Relaxed structures from a DFT study of these cases:
- a Ge dangling bond (backed by two Ge and one O) with added H near the interface of Al2O3 on Ge(001)
- a Ge dangling bond (backed by two Ge and one O) near the interface of Al2O3 on Ge(001)

They can include metastable forms and reference structures, such as a clean host or a free molecule. Learned potentials proposed many of the starting structures, and made any amorphous part.

A periodic cell (Al52Ge96H5O90, charge +1), relaxed in r2SCAN:
243
Lattice="11.3521 0 0 0 11.3521 0 0.9681 0.4424 29.8057" pbc="T T T"
O 8.515 8.744 0.082
Ge 4.999 10.578 0.381
Ge 2.058 1.951 0.503
Ge 4.394 4.224 0.47
Ge 7.477 1.418 0.671
Ge 10.581 4.87 0.694
Ge 1.066 6.528 0.792
Ge 7.45 7.439 0.813
Ge 9.874 9.704 0.862
Ge 3.355 0.323 1.876
Ge 5.971 2.928 1.902
Ge 0.28 3.019 1.876
Ge 3.068 5.731 1.937
Ge 5.795 8.79 1.926
Ge 8.838 5.842 2.073
Ge 0.234 8.461 2.052
Ge 8.765 0.056 2.175
Ge 1.753 10.118 3.185
Ge 4.456 7.251 3.311
Ge 10.275 1.55 3.367
Ge 1.75 4.277 3.422
Ge 7.333 4.404 3.352
Ge 4.635 1.592 3.49
Ge 7.295 9.994 3.49
Ge 10.177 7.218 3.592
Ge 0.37 0.132 4.747
Ge 3.077 8.693 4.737
Ge 8.793 2.968 4.764
Ge 0.296 5.703 4.817
Ge 5.923 5.85 4.758
Ge 5.981 0.126 4.894
Ge 3.154 2.942 4.886
Ge 8.721 8.628 4.913
Ge 10.207 4.347 6.24
Ge 4.55 4.429 6.24
Ge 1.714 7.181 6.162
Ge 4.525 10.042 6.229
Ge 10.182 10.128 6.168
Ge 1.718 1.529 6.273
Ge 7.415 1.561 6.264
Ge 7.326 7.193 6.289
Ge 11.375 8.407 7.426
Ge 3.208 0.172 7.654
Ge 8.833 0.156 7.693
Ge 0.278 2.959 7.667
Ge 5.984 3.006 7.652
Ge 3.125 5.828 7.666
Ge 8.775 5.756 7.655
Ge 5.938 8.656 7.675
H 0.984 9.385 8.349
Ge 4.596 1.585 9.112
Ge 10.239 1.571 9.115
Ge 1.704 4.391 9.084
Ge 7.399 4.368 9.105
Ge 4.541 7.24 9.084
Ge 10.145 7.161 9.141
Ge 7.38 10.076 9.086
Ge 1.954 10.303 9.323
Ge 6.023 0.173 10.544
Ge 3.099 2.951 10.516
Ge 8.808 2.964 10.538
Ge 5.989 5.829 10.464
Ge 11.659 5.803 10.541
Ge 8.772 8.658 10.533
Ge 11.652 0.209 10.573
Ge 3.16 8.614 10.563
Ge 4.566 4.404 11.826
Ge 4.546 10.099 11.908
Ge 10.228 10.105 11.898
Ge 7.443 1.569 12.025
Ge 10.252 4.35 11.957
Ge 7.347 7.218 11.961
Ge 1.686 7.273 11.988
Ge 1.705 1.567 12.052
Ge 5.937 3.048 13.314
Ge 3.179 5.785 13.261
Ge 8.828 5.786 13.326
Ge 5.888 8.676 13.332
Ge 11.624 8.771 13.369
Ge 3.147 11.441 13.412
Ge 8.956 11.523 13.425
Ge 11.556 2.893 13.488
Ge 7.371 10.098 14.623
Ge 4.661 1.498 14.738
Ge 1.814 4.33 14.658
Ge 10.195 7.305 14.693
Ge 7.452 4.332 14.778
Ge 4.472 7.217 14.765
Ge 1.641 10.163 14.929
Ge 10.125 1.639 15.165
Ge 11.769 5.887 15.845
Ge 6.455 0.495 15.998
Ge 6.264 6.066 15.992
Ge 8.567 8.578 16.041
Ge 3.116 2.796 16.111
Ge 2.769 8.365 16.165
Ge 7.917 2.489 16.388
Ge 0.568 0.453 16.577
O 7.476 7.239 16.668
O 1.491 7.069 16.834
H 11.038 5.191 17.005
O 1.771 1.918 17.086
O 6.375 3.144 17.372
O 9.111 9.506 17.386
H 5.949 11.551 17.4
O 3.584 9.142 17.462
O 3.589 3.554 17.647
O 5.778 5.854 17.718
O 8.702 2.328 18.058
O 11.713 11.001 18.086
O 6.475 9.152 18.187
Al 5.246 4.231 18.402
Al 1.836 3.153 18.578
Al 0.997 6.76 18.606
Al 6.595 7.352 18.557
Al 4.783 9.181 18.689
O 1.691 5.089 18.808
Al 7.047 2.411 18.986
O 11.405 3.061 18.979
Al 8.353 9.37 18.994
O 5.779 1.268 19.205
O 1.278 8.332 19.194
O 10.752 6.208 19.333
O 8.139 7.576 19.39
Al 11.698 9.781 19.391
Al 9.865 2.218 19.542
O 5.055 7.68 19.575
O 6.6 3.953 19.727
O 4.362 4.778 19.829
O 10.063 9.162 19.838
O 4.452 10.397 19.924
Al 11.192 4.578 20.041
O 7.701 10.653 20.047
O 2.49 3.007 20.224
Al 6.018 11.292 20.222
Al 2.707 4.923 20.34
Al 9.785 7.433 20.334
O 8.103 1.886 20.35
O 10.257 0.691 20.551
O 9.762 3.735 20.686
O 1.353 10.7 20.697
Al 5.62 4.422 21.141
O 2.952 6.573 21.085
Al 3.091 10.476 21.088
O 1.057 4.963 21.285
Al 4.523 7.495 21.268
Al 8.539 11.658 21.354
Al 8.404 3.114 21.615
Al 11.61 0.438 21.655
O 5.651 6.122 21.698
O 11.165 7.376 21.723
O 8.772 6.967 21.817
Al 2.716 2.386 21.873
Al 1.395 6.612 21.933
O 3.443 0.65 22.019
O 3.509 8.989 21.999
O 6.26 11.525 21.993
O 4.561 3.294 22.061
O 6.24 8.51 22.11
O 0.956 1.894 22.322
O 7.254 4.202 22.344
Al 7.069 6.975 22.285
O 8.813 1.663 22.578
O 8.494 10.332 22.68
Al 4.902 0.6 23.066
Al 10.033 7.094 23.058
Al 6.755 9.864 23.114
O 11.259 10.882 23.154
O 2.568 3.246 23.497
O 1.718 6.698 23.596
Al 4.289 3.457 23.811
Al 3.847 9.062 23.754
O 5.105 10.375 23.871
O 7.391 6.431 23.954
Al 9.749 10.242 23.978
Al 0.89 2.685 24.05
Al 7.109 4.575 24.105
O 10.378 5.776 24.233
O 9.995 8.446 24.181
O 4.823 1.828 24.318
Al 8.858 1.825 24.29
O 10.286 2.885 24.44
O 4.438 7.596 24.38
O 5.302 4.766 24.523
O 7.367 2.751 24.588
O 2.578 10.004 24.636
Al 1.039 10.901 24.553
Al 12.126 5.912 24.726
O 7.135 9.114 24.84
O 9.016 11.56 25.007
O 1.309 1.221 25.051
O 0.869 4.228 25.187
Al 9.93 4.394 25.401
Al 4.902 6.336 25.427
Al 7.643 7.461 25.371
O 11.21 10.058 25.585
O 8.151 4.707 25.684
Al 10.72 8.244 25.941
Al 5.163 1.467 26.058
O 12.017 6.964 26.148
O 6.567 11.728 26.195
Al 7.293 3.237 26.344
Al 6.415 9.969 26.274
O 9.045 7.627 26.411
Al 3.24 10.128 26.357
O 3.717 0.56 26.453
O 6.337 6.879 26.468
O 2.765 3.074 26.647
Al 2.118 1.421 26.748
O 3.774 5.865 26.71
Al 8.384 11.674 26.746
O 5.635 2.985 26.829
O 8.493 2.143 26.951
Al 0.917 3.822 26.961
O 2.76 8.491 26.963
O 4.876 9.59 26.971
O 10.453 4.042 27.059
O 1.69 10.951 27.226
Al 2.151 6.813 27.262
O 7.907 9.953 27.333
Al 11.258 10.564 27.43
O 11.94 2.151 27.497
Al 3.487 4.322 27.589
O 9.978 11.735 27.586
O 10.71 8.898 27.661
Al 10.14 2.266 27.771
O 1.792 5.065 27.87
Al 8.978 8.655 27.937
Al 6.392 6.815 28.271
Al 3.888 8.604 28.43
H 5.517 10.565 28.825
O 6.243 5.177 28.87
O 8.002 7.443 28.893
O 2.625 1.337 28.983
O 2.554 7.309 28.967
Al 2.136 11.019 28.989
H 10.959 5.045 29.128
O 5.253 7.779 29.081
O 11.77 10.789 29.307
O 9.629 2.593 29.448
O 3.962 3.755 29.362
O 3.295 9.899 29.47
O 7.319 0.739 29.655

A periodic cell (Al52Ge96H5O90, charge +1), relaxed in r2SCAN:
243
Lattice="11.3521 0 0 0 11.3521 0 0.9681 0.4424 29.8057" pbc="T T T"
O 8.517 8.747 0.082
Ge 5.011 10.565 0.388
Ge 2.058 1.953 0.505
Ge 4.395 4.225 0.466
Ge 7.476 1.42 0.67
Ge 10.581 4.872 0.696
Ge 1.062 6.534 0.793
Ge 7.451 7.444 0.813
Ge 9.875 9.708 0.863
Ge 3.347 0.301 1.859
Ge 5.97 2.93 1.9
Ge 0.283 3.029 1.885
Ge 3.07 5.736 1.93
Ge 5.824 8.803 1.956
Ge 8.831 5.844 2.067
Ge 0.234 8.466 2.056
Ge 8.766 0.061 2.176
Ge 1.75 10.119 3.198
Ge 4.459 7.255 3.301
Ge 10.276 1.554 3.368
Ge 1.748 4.298 3.431
Ge 7.332 4.406 3.351
Ge 4.634 1.569 3.463
Ge 7.327 10.001 3.527
Ge 10.16 7.226 3.584
Ge 3.09 8.686 4.736
Ge 0.355 0.13 4.755
Ge 8.791 2.973 4.765
Ge 0.275 5.728 4.82
Ge 5.929 5.866 4.753
Ge 5.981 0.131 4.897
Ge 3.141 2.903 4.85
Ge 8.765 8.646 4.956
Ge 4.579 4.365 6.177
Ge 10.203 4.354 6.241
Ge 1.632 7.272 6.163
Ge 4.505 10.065 6.23
Ge 10.25 10.106 6.239
Ge 1.723 1.507 6.272
Ge 7.414 1.568 6.266
Ge 7.35 7.189 6.292
Ge 2.885 5.593 7.422
Ge 5.996 8.718 7.639
Ge 8.849 0.167 7.679
Ge 11.599 2.921 7.652
Ge 5.975 2.989 7.673
Ge 8.812 5.785 7.672
Ge 0.266 8.65 7.672
Ge 3.14 11.463 7.69
H 3.836 6.509 8.413
Ge 4.565 1.547 9.098
Ge 10.229 1.554 9.134
Ge 1.638 4.333 9.115
Ge 7.417 4.379 9.091
Ge 10.203 7.225 9.108
Ge 1.702 10.063 9.072
Ge 7.416 10.105 9.102
Ge 4.783 7.495 9.34
Ge 6.019 0.18 10.545
Ge 3.104 2.929 10.512
Ge 8.807 2.97 10.54
Ge 6.06 5.81 10.538
Ge 11.641 5.825 10.541
Ge 8.797 8.657 10.538
Ge 11.679 11.492 10.502
Ge 3.075 8.71 10.566
Ge 4.554 4.401 11.829
Ge 4.53 10.123 11.912
Ge 10.236 10.121 11.894
Ge 1.693 1.524 12.01
Ge 7.444 1.573 12.026
Ge 10.257 4.351 11.958
Ge 7.395 7.234 12.007
Ge 1.7 7.263 11.989
Ge 5.938 3.049 13.314
Ge 3.182 5.784 13.272
Ge 5.878 8.682 13.325
Ge 8.859 5.787 13.358
Ge 11.628 8.772 13.359
Ge 3.145 11.456 13.424
Ge 8.96 11.526 13.426
Ge 11.559 2.867 13.458
Ge 1.807 4.313 14.643
Ge 7.368 10.103 14.617
Ge 4.662 1.508 14.747
Ge 10.215 7.316 14.711
Ge 7.452 4.336 14.781
Ge 4.476 7.221 14.767
Ge 1.639 10.162 14.928
Ge 10.126 1.648 15.16
Ge 11.779 5.88 15.846
Ge 6.457 0.496 16
Ge 6.267 6.072 15.994
Ge 8.567 8.586 16.04
Ge 3.114 2.8 16.113
Ge 2.769 8.366 16.165
Ge 7.912 2.494 16.389
Ge 0.566 0.455 16.575
O 7.479 7.244 16.669
O 1.509 7.055 16.837
H 11.047 5.184 17.005
O 1.771 1.918 17.088
O 6.371 3.148 17.373
O 9.103 9.52 17.384
H 5.954 11.554 17.404
O 3.584 9.144 17.461
O 3.583 3.562 17.648
O 5.779 5.86 17.718
O 8.698 2.334 18.058
O 11.709 11.007 18.085
O 6.472 9.155 18.188
Al 5.243 4.237 18.402
Al 1.834 3.153 18.579
Al 0.998 6.762 18.606
Al 6.594 7.357 18.559
Al 4.78 9.183 18.69
O 1.685 5.089 18.814
Al 7.044 2.416 18.988
O 11.404 3.062 18.98
Al 8.351 9.376 18.995
O 5.776 1.272 19.205
O 1.275 8.338 19.186
O 10.752 6.212 19.333
O 8.139 7.581 19.389
Al 11.696 9.786 19.389
Al 9.863 2.221 19.541
O 5.052 7.683 19.576
O 6.598 3.958 19.727
O 4.359 4.782 19.83
O 10.062 9.166 19.837
O 4.449 10.401 19.925
Al 11.193 4.581 20.04
O 7.698 10.657 20.048
O 2.489 3.008 20.226
Al 6.015 11.296 20.222
Al 2.704 4.924 20.343
Al 9.784 7.437 20.333
O 8.1 1.891 20.35
O 10.254 0.694 20.55
O 9.761 3.739 20.685
O 1.351 10.703 20.695
Al 5.618 4.426 21.141
O 2.948 6.577 21.086
Al 3.089 10.479 21.088
O 1.055 4.965 21.289
Al 4.52 7.499 21.269
Al 8.537 11.663 21.354
Al 8.404 3.119 21.615
Al 11.607 0.441 21.654
O 5.648 6.126 21.699
O 11.164 7.379 21.723
O 8.77 6.971 21.816
Al 2.713 2.387 21.874
Al 1.392 6.614 21.935
O 3.441 0.653 22.019
O 3.506 8.992 21.999
O 6.257 11.529 21.993
O 4.559 3.298 22.062
O 6.238 8.514 22.109
O 0.953 1.897 22.322
O 7.252 4.206 22.343
Al 7.067 6.979 22.284
O 8.811 1.668 22.578
O 8.491 10.336 22.679
Al 4.9 0.604 23.066
Al 10.03 7.098 23.057
Al 6.753 9.867 23.114
O 11.256 10.885 23.153
O 2.565 3.25 23.497
O 1.716 6.703 23.597
Al 4.287 3.461 23.811
Al 3.845 9.066 23.754
O 5.103 10.378 23.871
Al 0.886 2.689 24.049
O 7.389 6.436 23.953
Al 9.746 10.245 23.978
Al 7.106 4.58 24.104
O 10.376 5.78 24.233
O 9.991 8.45 24.18
O 4.82 1.831 24.318
Al 8.855 1.83 24.29
O 10.283 2.889 24.439
O 4.436 7.599 24.378
O 5.3 4.77 24.523
O 7.364 2.755 24.587
O 2.576 10.008 24.635
Al 1.036 10.904 24.552
Al 12.123 5.915 24.726
O 7.132 9.118 24.839
O 1.307 1.224 25.048
O 9.013 11.565 25.006
O 0.867 4.231 25.186
Al 9.927 4.398 25.401
Al 4.899 6.34 25.427
Al 7.64 7.465 25.371
O 11.206 10.061 25.583
O 8.148 4.711 25.683
Al 10.717 8.247 25.94
Al 5.159 1.472 26.058
O 12.013 6.967 26.148
O 6.564 11.733 26.193
Al 7.29 3.241 26.343
Al 6.412 9.973 26.271
O 9.042 7.63 26.411
Al 3.238 10.132 26.357
O 3.714 0.564 26.454
O 6.334 6.883 26.468
O 2.762 3.077 26.644
Al 2.114 1.425 26.744
O 3.772 5.868 26.709
Al 8.381 11.678 26.745
O 5.632 2.99 26.829
O 8.49 2.147 26.948
Al 0.914 3.827 26.96
O 2.758 8.493 26.959
O 4.874 9.593 26.97
O 10.45 4.048 27.059
O 1.687 10.955 27.224
Al 2.147 6.816 27.262
O 7.904 9.958 27.331
Al 11.255 10.568 27.429
O 11.935 2.155 27.491
Al 3.485 4.324 27.587
O 9.975 11.739 27.585
O 10.707 8.902 27.66
Al 10.137 2.27 27.769
O 1.791 5.067 27.87
Al 8.975 8.661 27.935
Al 6.387 6.819 28.27
Al 3.882 8.608 28.428
H 5.549 10.517 28.838
O 6.246 5.18 28.869
O 7.993 7.455 28.894
O 2.614 1.345 28.983
O 2.542 7.319 28.966
Al 2.132 11.026 28.986
H 10.96 5.047 29.13
O 5.241 7.775 29.081
O 11.767 10.793 29.305
O 9.627 2.594 29.447
O 3.962 3.755 29.36
O 3.293 9.908 29.464
O 7.312 0.747 29.654

A periodic cell (Al52Ge96H5O90, net moment 1 μB), relaxed in r2SCAN:
243
Lattice="11.3521 0 0 0 11.3521 0 0.9681 0.4424 29.8057" pbc="T T T"
O 8.521 8.754 0.072
Ge 5.032 10.571 0.389
Ge 2.073 1.965 0.499
Ge 4.401 4.235 0.465
Ge 7.479 1.426 0.671
Ge 10.592 4.876 0.71
Ge 1.068 6.543 0.799
Ge 7.457 7.45 0.818
Ge 9.878 9.713 0.866
Ge 3.353 0.302 1.84
Ge 5.97 2.933 1.897
Ge 0.296 3.028 1.889
Ge 3.075 5.742 1.938
Ge 5.836 8.811 1.965
Ge 8.831 5.844 2.063
Ge 0.233 8.473 2.062
Ge 8.77 0.068 2.179
Ge 1.758 10.128 3.195
Ge 7.335 4.408 3.349
Ge 4.466 7.263 3.31
Ge 10.285 1.558 3.374
Ge 1.755 4.301 3.442
Ge 4.636 1.563 3.456
Ge 7.334 10.008 3.538
Ge 10.152 7.229 3.584
Ge 3.087 8.69 4.739
Ge 0.362 0.131 4.759
Ge 8.793 2.975 4.766
Ge 0.277 5.74 4.82
Ge 5.932 5.866 4.754
Ge 5.981 0.136 4.901
Ge 3.154 2.902 4.851
Ge 8.768 8.65 4.962
Ge 4.583 4.365 6.179
Ge 10.208 4.357 6.241
Ge 1.638 7.272 6.167
Ge 4.51 10.062 6.235
Ge 10.257 10.109 6.247
Ge 1.726 1.514 6.276
Ge 7.419 1.572 6.272
Ge 7.347 7.195 6.296
Ge 2.823 5.524 7.356
Ge 8.839 0.155 7.678
Ge 11.597 2.92 7.66
Ge 5.973 2.986 7.674
Ge 8.811 5.785 7.672
Ge 0.266 8.646 7.673
Ge 5.984 8.707 7.652
Ge 3.14 11.462 7.693
H 3.798 6.479 8.393
Ge 4.564 1.546 9.104
Ge 10.222 1.545 9.132
Ge 1.637 4.328 9.116
Ge 7.413 4.378 9.094
Ge 10.203 7.223 9.112
Ge 1.701 10.059 9.078
Ge 7.407 10.095 9.104
Ge 4.741 7.451 9.31
Ge 6.011 0.172 10.549
Ge 3.097 2.922 10.517
Ge 8.802 2.964 10.539
Ge 6.05 5.811 10.53
Ge 11.639 5.821 10.544
Ge 8.788 8.648 10.538
Ge 11.673 11.487 10.504
Ge 3.08 8.703 10.562
Ge 4.553 4.396 11.828
Ge 4.518 10.121 11.916
Ge 10.23 10.113 11.896
Ge 1.688 1.519 12.018
Ge 7.436 1.568 12.026
Ge 10.25 4.349 11.959
Ge 7.385 7.226 12.002
Ge 1.696 7.266 11.989
Ge 5.933 3.049 13.318
Ge 3.175 5.778 13.269
Ge 5.866 8.672 13.316
Ge 8.846 5.777 13.356
Ge 11.623 8.768 13.367
Ge 3.133 11.45 13.43
Ge 8.95 11.516 13.425
Ge 11.546 2.861 13.459
Ge 1.795 4.308 14.641
Ge 7.353 10.092 14.613
Ge 4.652 1.507 14.746
Ge 10.204 7.307 14.71
Ge 7.453 4.326 14.79
Ge 4.47 7.215 14.767
Ge 1.637 10.155 14.94
Ge 10.121 1.633 15.162
Ge 11.764 5.872 15.846
Ge 6.447 0.492 15.994
Ge 6.257 6.061 15.992
Ge 8.557 8.579 16.037
Ge 3.106 2.799 16.11
Ge 2.766 8.356 16.167
Ge 7.921 2.474 16.384
Ge 0.562 0.444 16.576
O 7.464 7.24 16.679
O 1.494 7.047 16.842
H 11.038 5.174 17.009
O 1.769 1.913 17.096
O 6.37 3.141 17.381
O 9.099 9.507 17.385
H 5.931 11.515 17.382
O 3.576 9.127 17.475
O 3.577 3.559 17.651
O 5.77 5.853 17.722
O 8.699 2.326 18.064
O 11.704 11.006 18.095
O 6.473 9.156 18.196
Al 5.242 4.229 18.4
Al 6.596 7.351 18.547
Al 1.836 3.146 18.577
Al 0.989 6.758 18.602
Al 4.78 9.179 18.692
O 1.678 5.085 18.822
Al 7.043 2.416 18.987
O 11.406 3.056 18.984
Al 8.345 9.373 18.992
O 5.768 1.284 19.227
O 1.267 8.328 19.199
O 10.746 6.207 19.337
O 8.135 7.577 19.392
Al 11.693 9.781 19.39
Al 9.862 2.219 19.539
O 5.055 7.679 19.578
O 6.605 3.96 19.732
O 4.36 4.776 19.833
O 10.057 9.165 19.84
O 4.451 10.398 19.927
Al 11.197 4.577 20.039
O 7.699 10.658 20.049
O 2.488 3.006 20.228
Al 6.016 11.296 20.223
Al 2.704 4.921 20.343
Al 9.78 7.435 20.33
O 8.1 1.889 20.353
O 10.255 0.695 20.556
O 9.764 3.738 20.686
O 1.352 10.7 20.699
Al 5.62 4.426 21.14
O 2.951 6.574 21.087
Al 3.09 10.478 21.089
O 1.055 4.964 21.294
Al 4.521 7.497 21.268
Al 8.538 11.665 21.354
Al 8.403 3.12 21.612
Al 11.611 0.443 21.655
O 5.648 6.125 21.703
O 11.164 7.382 21.723
O 8.771 6.972 21.817
Al 2.719 2.387 21.875
Al 1.393 6.616 21.931
O 3.444 0.652 22.02
O 3.507 8.991 22.002
O 6.261 11.526 21.997
O 4.566 3.296 22.065
O 6.242 8.515 22.11
O 0.959 1.897 22.325
O 7.257 4.211 22.344
Al 7.069 6.979 22.283
O 8.811 1.671 22.58
O 8.496 10.338 22.68
Al 4.904 0.603 23.067
Al 10.032 7.103 23.056
Al 6.757 9.869 23.113
O 11.261 10.89 23.157
O 2.571 3.251 23.497
O 1.717 6.709 23.594
Al 4.292 3.461 23.814
Al 3.846 9.068 23.757
O 5.106 10.378 23.87
O 7.392 6.44 23.953
Al 9.752 10.25 23.98
Al 0.892 2.693 24.051
Al 7.109 4.584 24.104
O 10.378 5.784 24.23
O 9.995 8.454 24.18
O 4.826 1.831 24.318
Al 8.858 1.834 24.292
O 10.287 2.893 24.436
O 4.438 7.598 24.374
O 5.303 4.773 24.524
O 7.368 2.761 24.586
O 2.58 10.016 24.635
Al 1.04 10.913 24.558
Al 12.126 5.922 24.724
O 7.138 9.12 24.838
O 9.017 11.569 25.005
O 1.313 1.232 25.054
O 0.87 4.238 25.181
Al 9.93 4.402 25.396
Al 4.903 6.345 25.429
Al 7.646 7.468 25.372
O 11.208 10.068 25.583
O 8.152 4.716 25.68
Al 10.719 8.255 25.941
Al 5.168 1.473 26.06
O 12.014 6.976 26.143
O 6.572 11.735 26.19
Al 7.297 3.246 26.342
Al 6.419 9.975 26.272
O 9.047 7.637 26.413
Al 3.241 10.141 26.36
O 3.72 0.572 26.455
O 6.339 6.885 26.465
O 2.765 3.091 26.644
O 3.771 5.878 26.707
Al 8.387 11.681 26.747
Al 2.123 1.436 26.761
O 5.644 2.988 26.826
O 8.5 2.151 26.938
Al 0.913 3.836 26.956
O 2.757 8.501 26.955
O 4.877 9.594 26.955
O 10.451 4.055 27.052
O 1.691 10.965 27.223
Al 2.145 6.828 27.263
O 7.913 9.961 27.327
Al 11.262 10.573 27.436
O 11.937 2.165 27.49
Al 3.476 4.341 27.593
O 9.981 11.744 27.583
O 10.715 8.906 27.658
Al 10.141 2.277 27.77
O 1.783 5.082 27.861
Al 8.983 8.667 27.946
Al 6.396 6.823 28.271
Al 3.882 8.61 28.425
H 5.573 10.507 28.844
O 6.257 5.185 28.866
O 7.997 7.462 28.893
O 2.617 1.361 28.967
O 2.545 7.326 28.965
Al 2.136 11.039 28.991
H 10.977 5.053 29.142
O 5.244 7.779 29.068
O 3.965 3.778 29.342
O 11.771 10.8 29.303
O 9.628 2.602 29.442
O 3.302 9.919 29.447
O 7.331 0.749 29.635
